Relaxed structures from a DFT study of these cases:
- Al vacancy in Al2Lu (Fd-3m)
- Lu vacancy in Al2Lu (Fd-3m)
- interstitial Lu in Al2Lu (Fd-3m)
- interstitial Al in Al2Lu (Fd-3m)
- Al on Lu's site in Al2Lu (Fd-3m)
- Lu on Al's site in Al2Lu (Fd-3m)

They can include metastable forms and reference structures, such as a clean host or a free molecule. Learned potentials proposed many of the starting structures, and made any amorphous part.

A periodic cell (Al128Lu63), relaxed in r2SCAN:
191
Lattice="0 -15.4073 0 -15.4073 0 0 0 0 -15.4073" pbc="T T T"
Lu -11.556 -15.396 -15.396
Lu -15.396 -11.556 -15.396
Lu -7.715 -11.555 -15.396
Lu -11.555 -7.715 -15.396
Al -14.459 -14.459 -14.459
Al -12.545 -12.545 -14.484
Al -10.566 -10.566 -14.484
Al -8.652 -8.652 -14.459
Al -6.757 -14.436 -14.436
Al -4.822 -12.519 -14.447
Al -2.881 -10.592 -14.447
Al -0.947 -8.675 -14.436
Al -14.436 -6.757 -14.436
Al -6.735 -6.735 -14.448
Al -12.519 -4.822 -14.447
Al -4.814 -4.814 -14.444
Al -10.592 -2.881 -14.447
Al -2.89 -2.89 -14.444
Al -0.969 -0.969 -14.448
Al -8.675 -0.947 -14.436
Lu -1.942 -13.488 -13.488
Lu -5.761 -9.623 -13.488
Lu -9.623 -5.761 -13.488
Lu -1.922 -5.782 -13.48
Lu -13.488 -1.942 -13.488
Lu -5.782 -1.922 -13.48
Lu -9.723 -13.388 -13.388
Lu -13.388 -9.723 -13.388
Al -12.545 -14.484 -12.545
Al -4.822 -14.447 -12.519
Al -14.484 -12.545 -12.545
Al -6.749 -12.519 -12.519
Al -8.627 -10.566 -12.545
Al -0.954 -10.592 -12.519
Al -2.881 -8.664 -12.519
Al -10.566 -8.627 -12.545
Al -12.519 -6.749 -12.519
Al -4.814 -6.739 -12.519
Al -14.447 -4.822 -12.519
Al -6.739 -4.814 -12.519
Al -8.664 -2.881 -12.519
Al -0.964 -2.89 -12.519
Al -10.592 -0.954 -12.519
Al -2.89 -0.964 -12.519
Lu -15.396 -15.396 -11.556
Lu -7.715 -15.396 -11.555
Lu -3.852 -11.556 -11.556
Lu -15.396 -7.715 -11.555
Lu -7.715 -7.715 -11.556
Lu -11.556 -3.852 -11.556
Lu -3.852 -3.852 -11.556
Al -10.566 -14.484 -10.566
Al -2.881 -14.447 -10.592
Al -8.627 -12.545 -10.566
Al -0.954 -12.519 -10.592
Al -14.484 -10.566 -10.566
Al -6.749 -10.592 -10.592
Al -4.822 -8.664 -10.592
Al -12.545 -8.627 -10.566
Al -10.592 -6.749 -10.592
Al -2.89 -6.739 -10.592
Al -8.664 -4.822 -10.592
Al -0.964 -4.814 -10.592
Al -14.447 -2.881 -10.592
Al -6.739 -2.89 -10.592
Al -12.519 -0.954 -10.592
Al -4.814 -0.964 -10.592
Lu -13.388 -13.388 -9.723
Lu -9.723 -9.723 -9.723
Lu -5.761 -13.488 -9.623
Lu -1.942 -9.623 -9.623
Lu -13.488 -5.761 -9.623
Lu -5.782 -5.782 -9.631
Lu -9.623 -1.942 -9.623
Lu -1.922 -1.922 -9.631
Al -8.652 -14.459 -8.652
Al -0.947 -14.436 -8.675
Al -2.881 -12.519 -8.664
Al -4.822 -10.592 -8.664
Al -14.459 -8.652 -8.652
Al -6.757 -8.675 -8.675
Al -8.675 -6.757 -8.675
Al -0.969 -6.735 -8.663
Al -10.592 -4.822 -8.664
Al -2.89 -4.814 -8.667
Al -12.519 -2.881 -8.664
Al -4.814 -2.89 -8.667
Al -6.735 -0.969 -8.663
Al -14.436 -0.947 -8.675
Al -10.566 -12.545 -8.627
Al -12.545 -10.566 -8.627
Lu -11.555 -15.396 -7.715
Lu -15.396 -11.555 -7.715
Lu -7.715 -11.556 -7.715
Lu -11.556 -7.715 -7.715
Lu -3.854 -7.702 -7.702
Lu -7.702 -3.854 -7.702
Lu -0.002 -3.85 -7.702
Lu -3.85 -0.002 -7.702
Al -14.436 -14.436 -6.757
Al -8.675 -8.675 -6.757
Al -6.735 -14.448 -6.735
Al -12.519 -12.519 -6.749
Al -4.814 -12.519 -6.739
Al -10.592 -10.592 -6.749
Al -2.89 -10.592 -6.739
Al -0.969 -8.663 -6.735
Al -14.448 -6.735 -6.735
Al -6.747 -6.747 -6.747
Al -12.519 -4.814 -6.739
Al -4.816 -4.816 -6.742
Al -10.592 -2.89 -6.739
Al -2.888 -2.888 -6.742
Al -8.663 -0.969 -6.735
Al -0.957 -0.957 -6.747
Lu -9.623 -13.488 -5.761
Lu -1.922 -13.48 -5.782
Lu -13.488 -9.623 -5.761
Lu -5.782 -9.631 -5.782
Lu -9.631 -5.782 -5.782
Lu -1.93 -5.774 -5.774
Lu -13.48 -1.922 -5.782
Lu -5.774 -1.93 -5.774
Al -12.519 -14.447 -4.822
Al -4.814 -14.444 -4.814
Al -14.447 -12.519 -4.822
Al -6.739 -12.519 -4.814
Al -8.664 -10.592 -4.822
Al -0.964 -10.592 -4.814
Al -10.592 -8.664 -4.822
Al -2.89 -8.667 -4.814
Al -12.519 -6.739 -4.814
Al -4.816 -6.742 -4.816
Al -14.444 -4.814 -4.814
Al -6.742 -4.816 -4.816
Al -8.667 -2.89 -4.814
Al -0.961 -2.888 -4.816
Al -10.592 -0.964 -4.814
Al -2.888 -0.961 -4.816
Lu -11.556 -11.556 -3.852
Lu -3.852 -11.556 -3.852
Lu -7.702 -7.702 -3.854
Lu -11.556 -3.852 -3.852
Lu -3.852 -3.852 -3.852
Lu -0.002 -0.002 -3.854
Lu -0.002 -7.702 -3.85
Lu -7.702 -0.002 -3.85
Al -10.592 -14.447 -2.881
Al -2.89 -14.444 -2.89
Al -8.664 -12.519 -2.881
Al -0.964 -12.519 -2.89
Al -14.447 -10.592 -2.881
Al -6.739 -10.592 -2.89
Al -12.519 -8.664 -2.881
Al -4.814 -8.667 -2.89
Al -10.592 -6.739 -2.89
Al -2.888 -6.742 -2.888
Al -8.667 -4.814 -2.89
Al -0.961 -4.816 -2.888
Al -14.444 -2.89 -2.89
Al -6.742 -2.888 -2.888
Al -12.519 -0.964 -2.89
Al -4.816 -0.961 -2.888
Lu -13.488 -13.488 -1.942
Lu -5.782 -13.48 -1.922
Lu -9.623 -9.623 -1.942
Lu -1.922 -9.631 -1.922
Lu -13.48 -5.782 -1.922
Lu -5.774 -5.774 -1.93
Lu -9.631 -1.922 -1.922
Lu -1.93 -1.93 -1.93
Al -0.969 -14.448 -0.969
Al -10.592 -12.519 -0.954
Al -2.89 -12.519 -0.964
Al -12.519 -10.592 -0.954
Al -4.814 -10.592 -0.964
Al -6.735 -8.663 -0.969
Al -8.663 -6.735 -0.969
Al -0.957 -6.747 -0.957
Al -10.592 -4.814 -0.964
Al -2.888 -4.816 -0.961
Al -12.519 -2.89 -0.964
Al -4.816 -2.888 -0.961
Al -14.448 -0.969 -0.969
Al -6.747 -0.957 -0.957
Al -8.675 -14.436 -0.947
Al -14.436 -8.675 -0.947
Lu -3.85 -7.702 -0.002
Lu -0.002 -3.854 -0.002
Lu -7.702 -3.85 -0.002
Lu -3.854 -0.002 -0.002

A periodic cell (Al127Lu64), relaxed in r2SCAN:
191
Lattice="0 -15.4073 0 -15.4073 0 0 0 0 -15.4073" pbc="T T T"
Lu -3.836 -15.397 -15.397
Lu -15.397 -3.836 -15.397
Al -12.566 -12.566 -14.466
Al -6.741 -14.444 -14.444
Al -4.819 -12.514 -14.444
Al -10.617 -10.617 -14.445
Al -2.895 -10.587 -14.444
Al -8.672 -8.672 -14.448
Al -0.967 -8.662 -14.445
Al -14.444 -6.741 -14.444
Al -6.741 -6.741 -14.444
Al -12.514 -4.819 -14.444
Al -4.809 -4.809 -14.441
Al -10.587 -2.895 -14.444
Al -2.865 -2.865 -14.444
Al -8.662 -0.967 -14.445
Al -0.916 -0.916 -14.423
Lu -9.645 -13.492 -13.492
Lu -1.967 -13.466 -13.466
Lu -13.492 -9.645 -13.492
Lu -5.784 -9.629 -13.483
Lu -9.629 -5.784 -13.483
Lu -1.921 -5.776 -13.48
Lu -13.466 -1.967 -13.466
Lu -5.776 -1.921 -13.48
Al -12.566 -14.466 -12.566
Al -14.466 -12.566 -12.566
Al -4.819 -14.444 -12.514
Al -6.749 -12.52 -12.52
Al -8.675 -10.599 -12.525
Al -0.974 -10.596 -12.519
Al -10.599 -8.675 -12.525
Al -2.892 -8.664 -12.516
Al -12.52 -6.749 -12.52
Al -4.814 -6.739 -12.517
Al -14.444 -4.819 -12.514
Al -6.739 -4.814 -12.517
Al -8.664 -2.892 -12.516
Al -0.962 -2.886 -12.507
Al -10.596 -0.974 -12.519
Al -2.886 -0.962 -12.507
Lu -11.558 -11.558 -11.558
Lu -3.863 -11.551 -11.551
Lu -7.707 -7.707 -11.556
Lu -0.001 -7.706 -11.56
Lu -11.551 -3.863 -11.551
Lu -3.851 -3.851 -11.553
Lu -7.706 -0.001 -11.56
Lu -0.015 -0.015 -11.514
Al -10.617 -14.445 -10.617
Al -2.895 -14.444 -10.587
Al -8.675 -12.525 -10.599
Al -0.974 -12.519 -10.596
Al -14.445 -10.617 -10.617
Al -6.749 -10.594 -10.594
Al -12.525 -8.675 -10.599
Al -4.819 -8.666 -10.593
Al -10.594 -6.749 -10.594
Al -2.893 -6.741 -10.589
Al -8.666 -4.819 -10.593
Al -0.965 -4.818 -10.59
Al -14.444 -2.895 -10.587
Al -6.741 -2.893 -10.589
Al -12.519 -0.974 -10.596
Al -4.818 -0.965 -10.59
Lu -13.492 -13.492 -9.645
Lu -5.784 -13.483 -9.629
Lu -9.632 -9.632 -9.632
Lu -1.929 -9.63 -9.63
Lu -13.483 -5.784 -9.629
Lu -5.779 -5.779 -9.628
Lu -9.63 -1.929 -9.63
Lu -1.931 -1.931 -9.618
Al -8.672 -14.448 -8.672
Al -0.967 -14.445 -8.662
Al -10.599 -12.525 -8.675
Al -2.892 -12.516 -8.664
Al -12.525 -10.599 -8.675
Al -4.819 -10.593 -8.666
Al -14.448 -8.672 -8.672
Al -6.743 -8.667 -8.667
Al -8.667 -6.743 -8.667
Al -0.964 -6.743 -8.667
Al -10.593 -4.819 -8.666
Al -2.889 -4.815 -8.663
Al -12.516 -2.892 -8.664
Al -4.815 -2.889 -8.663
Al -14.445 -0.967 -8.662
Al -6.743 -0.964 -8.667
Lu -7.707 -11.556 -7.707
Lu -0.001 -11.56 -7.706
Lu -11.556 -7.707 -7.707
Lu -3.853 -7.703 -7.703
Lu -7.703 -3.853 -7.703
Lu 0.001 -3.852 -7.698
Lu -11.56 -0.001 -7.706
Lu -3.852 0.001 -7.698
Al -14.444 -14.444 -6.741
Al -6.741 -14.444 -6.741
Al -12.52 -12.52 -6.749
Al -4.814 -12.517 -6.739
Al -10.594 -10.594 -6.749
Al -2.893 -10.589 -6.741
Al -8.667 -8.667 -6.743
Al -0.964 -8.667 -6.743
Al -14.444 -6.741 -6.741
Al -6.741 -6.741 -6.741
Al -12.517 -4.814 -6.739
Al -4.814 -4.814 -6.739
Al -10.589 -2.893 -6.741
Al -2.887 -2.887 -6.733
Al -8.667 -0.964 -6.743
Al -0.961 -0.961 -6.733
Lu -9.629 -13.483 -5.784
Lu -1.921 -13.48 -5.776
Lu -13.483 -9.629 -5.784
Lu -5.779 -9.628 -5.779
Lu -9.628 -5.779 -5.779
Lu -1.925 -5.775 -5.775
Lu -13.48 -1.921 -5.776
Lu -5.775 -1.925 -5.775
Al -12.514 -14.444 -4.819
Al -4.809 -14.441 -4.809
Al -14.444 -12.514 -4.819
Al -6.739 -12.517 -4.814
Al -8.666 -10.593 -4.819
Al -0.965 -10.59 -4.818
Al -10.593 -8.666 -4.819
Al -2.889 -8.663 -4.815
Al -12.517 -6.739 -4.814
Al -4.814 -6.739 -4.814
Al -14.441 -4.809 -4.809
Al -6.739 -4.814 -4.814
Al -8.663 -2.889 -4.815
Al -0.957 -2.882 -4.806
Al -10.59 -0.965 -4.818
Al -2.882 -0.957 -4.806
Lu -11.551 -11.551 -3.863
Lu -3.851 -11.553 -3.851
Lu -7.703 -7.703 -3.853
Lu 0.001 -7.698 -3.852
Lu -11.553 -3.851 -3.851
Lu -7.698 0.001 -3.852
Lu -15.397 -15.397 -3.836
Lu -3.849 -3.849 -3.849
Al -10.587 -14.444 -2.895
Al -2.865 -14.444 -2.865
Al -8.664 -12.516 -2.892
Al -0.962 -12.507 -2.886
Al -14.444 -10.587 -2.895
Al -6.741 -10.589 -2.893
Al -12.516 -8.664 -2.892
Al -4.815 -8.663 -2.889
Al -10.589 -6.741 -2.893
Al -2.887 -6.733 -2.887
Al -8.663 -4.815 -2.889
Al -0.957 -4.806 -2.882
Al -14.444 -2.865 -2.865
Al -6.733 -2.887 -2.887
Al -12.507 -0.962 -2.886
Al -4.806 -0.957 -2.882
Lu -13.466 -13.466 -1.967
Lu -5.776 -13.48 -1.921
Lu -9.63 -9.63 -1.929
Lu -1.931 -9.618 -1.931
Lu -13.48 -5.776 -1.921
Lu -5.775 -5.775 -1.925
Lu -9.618 -1.931 -1.931
Lu -1.924 -1.924 -1.924
Al -8.662 -14.445 -0.967
Al -10.596 -12.519 -0.974
Al -2.886 -12.507 -0.962
Al -12.519 -10.596 -0.974
Al -4.818 -10.59 -0.965
Al -14.445 -8.662 -0.967
Al -6.743 -8.667 -0.964
Al -8.667 -6.743 -0.964
Al -0.961 -6.733 -0.961
Al -10.59 -4.818 -0.965
Al -2.882 -4.806 -0.957
Al -12.507 -2.886 -0.962
Al -4.806 -2.882 -0.957
Al -6.733 -0.961 -0.961
Al -0.916 -14.423 -0.916
Al -14.423 -0.916 -0.916
Lu -7.706 -11.56 -0.001
Lu -0.015 -11.514 -0.015
Lu -11.56 -7.706 -0.001
Lu -3.852 -7.698 0.001
Lu -7.698 -3.852 0.001
Lu -11.514 -0.015 -0.015

A periodic cell (Al127Lu65), relaxed in r2SCAN:
192
Lattice="0 -15.4073 0 -15.4073 0 0 0 0 -15.4073" pbc="T T T"
Lu -3.861 -15.404 -15.404
Lu -15.404 -3.861 -15.404
Al -10.581 -10.581 -14.451
Al -1.027 -1.027 -14.462
Lu -14.444 -14.444 -14.444
Al -6.741 -14.444 -14.444
Al -12.454 -12.454 -14.427
Al -4.821 -12.514 -14.444
Al -2.899 -10.582 -14.444
Al -8.657 -8.657 -14.441
Al -0.967 -8.661 -14.444
Al -14.444 -6.741 -14.444
Al -6.741 -6.741 -14.444
Al -12.514 -4.821 -14.444
Al -4.824 -4.824 -14.447
Al -10.582 -2.899 -14.444
Al -2.9 -2.9 -14.438
Al -8.661 -0.967 -14.444
Lu -9.62 -13.485 -13.485
Lu -1.977 -13.451 -13.451
Lu -13.485 -9.62 -13.485
Lu -5.781 -9.629 -13.481
Lu -9.629 -5.781 -13.481
Lu -1.926 -5.782 -13.48
Lu -13.451 -1.977 -13.451
Lu -5.782 -1.926 -13.48
Al -12.454 -14.427 -12.454
Al -4.821 -14.444 -12.514
Al -14.427 -12.454 -12.454
Al -6.742 -12.517 -12.517
Al -8.661 -10.589 -12.52
Al -0.983 -10.566 -12.495
Al -10.589 -8.661 -12.52
Al -2.896 -8.659 -12.515
Al -12.517 -6.742 -12.517
Al -4.819 -6.74 -12.516
Al -14.444 -4.821 -12.514
Al -6.74 -4.819 -12.516
Al -8.659 -2.896 -12.515
Al -0.987 -2.916 -12.498
Al -10.566 -0.983 -12.495
Al -2.916 -0.987 -12.498
Lu -7.704 -7.704 -11.553
Lu -0.001 -7.699 -11.555
Lu -3.863 -3.863 -11.551
Lu -7.699 -0.001 -11.555
Lu -11.526 -11.526 -11.526
Lu -3.86 -11.549 -11.549
Lu -11.549 -3.86 -11.549
Lu -0.031 -0.031 -11.504
Al -10.581 -14.451 -10.581
Al -2.899 -14.444 -10.582
Al -8.661 -12.52 -10.589
Al -0.983 -12.495 -10.566
Al -14.451 -10.581 -10.581
Al -6.742 -10.591 -10.591
Al -12.52 -8.661 -10.589
Al -4.817 -8.665 -10.591
Al -10.591 -6.742 -10.591
Al -2.894 -6.741 -10.587
Al -8.665 -4.817 -10.591
Al -0.967 -4.823 -10.586
Al -14.444 -2.899 -10.582
Al -6.741 -2.894 -10.587
Al -12.495 -0.983 -10.566
Al -4.823 -0.967 -10.586
Lu -13.485 -13.485 -9.62
Lu -5.781 -13.481 -9.629
Lu -9.623 -9.623 -9.623
Lu -1.931 -9.618 -9.618
Lu -13.481 -5.781 -9.629
Lu -5.78 -5.78 -9.627
Lu -9.618 -1.931 -9.618
Lu -1.932 -1.932 -9.621
Al -8.657 -14.441 -8.657
Al -0.967 -14.444 -8.661
Al -10.589 -12.52 -8.661
Al -2.896 -12.515 -8.659
Al -12.52 -10.589 -8.661
Al -4.817 -10.591 -8.665
Al -14.441 -8.657 -8.657
Al -6.74 -8.665 -8.665
Al -8.665 -6.74 -8.665
Al -0.965 -6.741 -8.663
Al -10.591 -4.817 -8.665
Al -2.891 -4.817 -8.664
Al -12.515 -2.896 -8.659
Al -4.817 -2.891 -8.664
Al -14.444 -0.967 -8.661
Al -6.741 -0.965 -8.663
Lu -7.704 -11.553 -7.704
Lu -0.001 -11.555 -7.699
Lu -11.553 -7.704 -7.704
Lu -3.854 -7.701 -7.701
Lu -7.701 -3.854 -7.701
Lu 0 -3.852 -7.701
Lu -11.555 -0.001 -7.699
Lu -3.852 0 -7.701
Al -14.444 -14.444 -6.741
Al -6.741 -14.444 -6.741
Al -12.517 -12.517 -6.742
Al -4.819 -12.516 -6.74
Al -10.591 -10.591 -6.742
Al -2.894 -10.587 -6.741
Al -8.665 -8.665 -6.74
Al -0.965 -8.663 -6.741
Al -14.444 -6.741 -6.741
Al -6.741 -6.741 -6.741
Al -12.516 -4.819 -6.74
Al -4.816 -4.816 -6.741
Al -10.587 -2.894 -6.741
Al -2.89 -2.89 -6.74
Al -8.663 -0.965 -6.741
Al -0.964 -0.964 -6.739
Lu -9.629 -13.481 -5.781
Lu -1.926 -13.48 -5.782
Lu -13.481 -9.629 -5.781
Lu -5.78 -9.627 -5.78
Lu -9.627 -5.78 -5.78
Lu -1.928 -5.777 -5.777
Lu -13.48 -1.926 -5.782
Lu -5.777 -1.928 -5.777
Al -12.514 -14.444 -4.821
Al -4.824 -14.447 -4.824
Al -14.444 -12.514 -4.821
Al -6.74 -12.516 -4.819
Al -8.665 -10.591 -4.817
Al -0.967 -10.586 -4.823
Al -10.591 -8.665 -4.817
Al -2.891 -8.664 -4.817
Al -12.516 -6.74 -4.819
Al -4.816 -6.741 -4.816
Al -14.447 -4.824 -4.824
Al -6.741 -4.816 -4.816
Al -8.664 -2.891 -4.817
Al -0.962 -2.892 -4.82
Al -10.586 -0.967 -4.823
Al -2.892 -0.962 -4.82
Lu -15.404 -15.404 -3.861
Lu -3.863 -11.551 -3.863
Lu -11.549 -11.549 -3.86
Lu -7.701 -7.701 -3.854
Lu 0 -7.701 -3.852
Lu -11.551 -3.863 -3.863
Lu -3.859 -3.859 -3.859
Lu -7.701 0 -3.852
Al -10.582 -14.444 -2.899
Al -2.9 -14.438 -2.9
Al -8.659 -12.515 -2.896
Al -0.987 -12.498 -2.916
Al -14.444 -10.582 -2.899
Al -6.741 -10.587 -2.894
Al -12.515 -8.659 -2.896
Al -4.817 -8.664 -2.891
Al -10.587 -6.741 -2.894
Al -2.89 -6.74 -2.89
Al -8.664 -4.817 -2.891
Al -0.962 -4.82 -2.892
Al -14.438 -2.9 -2.9
Al -6.74 -2.89 -2.89
Al -12.498 -0.987 -2.916
Al -4.82 -0.962 -2.892
Lu -13.451 -13.451 -1.977
Lu -1.955 -1.955 -1.955
Lu -5.782 -13.48 -1.926
Lu -9.618 -9.618 -1.931
Lu -1.932 -9.621 -1.932
Lu -13.48 -5.782 -1.926
Lu -5.777 -5.777 -1.928
Lu -9.621 -1.932 -1.932
Al -1.027 -14.462 -1.027
Al -8.661 -14.444 -0.967
Al -10.566 -12.495 -0.983
Al -2.916 -12.498 -0.987
Al -12.495 -10.566 -0.983
Al -4.823 -10.586 -0.967
Al -14.444 -8.661 -0.967
Al -6.741 -8.663 -0.965
Al -8.663 -6.741 -0.965
Al -0.964 -6.739 -0.964
Al -10.586 -4.823 -0.967
Al -2.892 -4.82 -0.962
Al -12.498 -2.916 -0.987
Al -4.82 -2.892 -0.962
Al -14.462 -1.027 -1.027
Al -6.739 -0.964 -0.964
Lu -7.699 -11.555 -0.001
Lu -0.031 -11.504 -0.031
Lu -11.555 -7.699 -0.001
Lu -3.852 -7.701 0
Lu -7.701 -3.852 0
Lu -11.504 -0.031 -0.031

A periodic cell (Al129Lu63), relaxed in r2SCAN:
192
Lattice="0 -15.4073 0 -15.4073 0 0 0 0 -15.4073" pbc="T T T"
Lu -11.561 -15.39 -15.39
Lu -15.39 -11.561 -15.39
Lu -7.721 -11.55 -15.39
Lu -11.55 -7.721 -15.39
Al -14.455 -14.455 -14.455
Al -12.535 -12.535 -14.461
Al -10.576 -10.576 -14.461
Al -8.656 -8.656 -14.455
Al -6.754 -14.437 -14.437
Al -4.821 -12.518 -14.447
Al -2.883 -10.593 -14.447
Al -0.95 -8.674 -14.437
Al -14.437 -6.754 -14.437
Al -6.736 -6.736 -14.45
Al -12.518 -4.821 -14.447
Al -4.815 -4.815 -14.444
Al -10.593 -2.883 -14.447
Al -2.889 -2.889 -14.444
Al -0.968 -0.968 -14.45
Al -8.674 -0.95 -14.437
Lu -1.942 -13.488 -13.488
Lu -5.762 -9.623 -13.488
Lu -9.623 -5.762 -13.488
Lu -1.921 -5.782 -13.479
Lu -13.488 -1.942 -13.488
Lu -5.782 -1.921 -13.479
Lu -9.696 -13.415 -13.415
Lu -13.415 -9.696 -13.415
Al -12.535 -14.461 -12.535
Al -4.821 -14.447 -12.518
Al -14.461 -12.535 -12.535
Al -6.748 -12.515 -12.515
Al -8.65 -10.576 -12.535
Al -0.956 -10.596 -12.515
Al -10.576 -8.65 -12.535
Al -2.883 -8.664 -12.518
Al -12.515 -6.748 -12.515
Al -4.814 -6.74 -12.519
Al -14.447 -4.821 -12.518
Al -6.74 -4.814 -12.519
Al -8.664 -2.883 -12.518
Al -0.964 -2.89 -12.519
Al -10.596 -0.956 -12.515
Al -2.89 -0.964 -12.519
Lu -15.39 -15.39 -11.561
Al -11.556 -11.556 -11.556
Lu -3.852 -11.556 -11.556
Lu -7.721 -7.721 -11.561
Lu -11.556 -3.852 -11.556
Lu -3.852 -3.852 -11.556
Lu -7.721 -15.39 -11.55
Lu -15.39 -7.721 -11.55
Al -10.576 -14.461 -10.576
Al -2.883 -14.447 -10.593
Al -8.65 -12.535 -10.576
Al -0.956 -12.515 -10.596
Al -14.461 -10.576 -10.576
Al -6.748 -10.596 -10.596
Al -12.535 -8.65 -10.576
Al -4.821 -8.664 -10.593
Al -10.596 -6.748 -10.596
Al -2.89 -6.74 -10.592
Al -8.664 -4.821 -10.593
Al -0.964 -4.814 -10.592
Al -14.447 -2.883 -10.593
Al -6.74 -2.89 -10.592
Al -12.515 -0.956 -10.596
Al -4.814 -0.964 -10.592
Lu -13.415 -13.415 -9.696
Lu -9.696 -9.696 -9.696
Lu -5.762 -13.488 -9.623
Lu -1.942 -9.623 -9.623
Lu -13.488 -5.762 -9.623
Lu -5.782 -5.782 -9.632
Lu -9.623 -1.942 -9.623
Lu -1.921 -1.921 -9.632
Al -8.656 -14.455 -8.656
Al -0.95 -14.437 -8.674
Al -10.576 -12.535 -8.65
Al -2.883 -12.518 -8.664
Al -12.535 -10.576 -8.65
Al -4.821 -10.593 -8.664
Al -14.455 -8.656 -8.656
Al -6.754 -8.674 -8.674
Al -8.674 -6.754 -8.674
Al -0.968 -6.736 -8.661
Al -10.593 -4.821 -8.664
Al -2.889 -4.815 -8.667
Al -12.518 -2.883 -8.664
Al -4.815 -2.889 -8.667
Al -6.736 -0.968 -8.661
Al -14.437 -0.95 -8.674
Lu -11.55 -15.39 -7.721
Lu -7.721 -11.561 -7.721
Lu -15.39 -11.55 -7.721
Lu -11.561 -7.721 -7.721
Lu -3.856 -7.703 -7.703
Lu -7.703 -3.856 -7.703
Lu -0.001 -3.848 -7.703
Lu -3.848 -0.001 -7.703
Al -14.437 -14.437 -6.754
Al -8.674 -8.674 -6.754
Al -6.736 -14.45 -6.736
Al -12.515 -12.515 -6.748
Al -4.814 -12.519 -6.74
Al -10.596 -10.596 -6.748
Al -2.89 -10.592 -6.74
Al -0.968 -8.661 -6.736
Al -14.45 -6.736 -6.736
Al -6.747 -6.747 -6.747
Al -12.519 -4.814 -6.74
Al -4.816 -4.816 -6.743
Al -10.592 -2.89 -6.74
Al -2.888 -2.888 -6.743
Al -8.661 -0.968 -6.736
Al -0.957 -0.957 -6.747
Lu -9.623 -13.488 -5.762
Lu -1.921 -13.479 -5.782
Lu -13.488 -9.623 -5.762
Lu -5.782 -9.632 -5.782
Lu -9.632 -5.782 -5.782
Lu -1.932 -5.772 -5.772
Lu -13.479 -1.921 -5.782
Lu -5.772 -1.932 -5.772
Al -12.518 -14.447 -4.821
Al -4.815 -14.444 -4.815
Al -14.447 -12.518 -4.821
Al -6.74 -12.519 -4.814
Al -8.664 -10.593 -4.821
Al -0.964 -10.592 -4.814
Al -10.593 -8.664 -4.821
Al -2.889 -8.667 -4.815
Al -12.519 -6.74 -4.814
Al -4.816 -6.743 -4.816
Al -14.444 -4.815 -4.815
Al -6.743 -4.816 -4.816
Al -8.667 -2.889 -4.815
Al -0.96 -2.888 -4.816
Al -10.592 -0.964 -4.814
Al -2.888 -0.96 -4.816
Lu -11.556 -11.556 -3.852
Lu -3.852 -11.556 -3.852
Lu -7.703 -7.703 -3.856
Lu -11.556 -3.852 -3.852
Lu -3.852 -3.852 -3.852
Lu -0.001 -0.001 -3.856
Lu -0.001 -7.703 -3.848
Lu -7.703 -0.001 -3.848
Al -10.593 -14.447 -2.883
Al -2.889 -14.444 -2.889
Al -8.664 -12.518 -2.883
Al -0.964 -12.519 -2.89
Al -14.447 -10.593 -2.883
Al -6.74 -10.592 -2.89
Al -12.518 -8.664 -2.883
Al -4.815 -8.667 -2.889
Al -10.592 -6.74 -2.89
Al -2.888 -6.743 -2.888
Al -8.667 -4.815 -2.889
Al -0.96 -4.816 -2.888
Al -14.444 -2.889 -2.889
Al -6.743 -2.888 -2.888
Al -12.519 -0.964 -2.89
Al -4.816 -0.96 -2.888
Lu -13.488 -13.488 -1.942
Lu -5.782 -13.479 -1.921
Lu -9.623 -9.623 -1.942
Lu -1.921 -9.632 -1.921
Lu -13.479 -5.782 -1.921
Lu -5.772 -5.772 -1.932
Lu -9.632 -1.921 -1.921
Lu -1.932 -1.932 -1.932
Al -0.968 -14.45 -0.968
Al -10.596 -12.515 -0.956
Al -2.89 -12.519 -0.964
Al -12.515 -10.596 -0.956
Al -4.814 -10.592 -0.964
Al -6.736 -8.661 -0.968
Al -8.661 -6.736 -0.968
Al -0.957 -6.747 -0.957
Al -10.592 -4.814 -0.964
Al -2.888 -4.816 -0.96
Al -12.519 -2.89 -0.964
Al -4.816 -2.888 -0.96
Al -14.45 -0.968 -0.968
Al -6.747 -0.957 -0.957
Al -8.674 -14.437 -0.95
Al -14.437 -8.674 -0.95
Lu -3.848 -7.703 -0.001
Lu -0.001 -3.856 -0.001
Lu -7.703 -3.848 -0.001
Lu -3.856 -0.001 -0.001
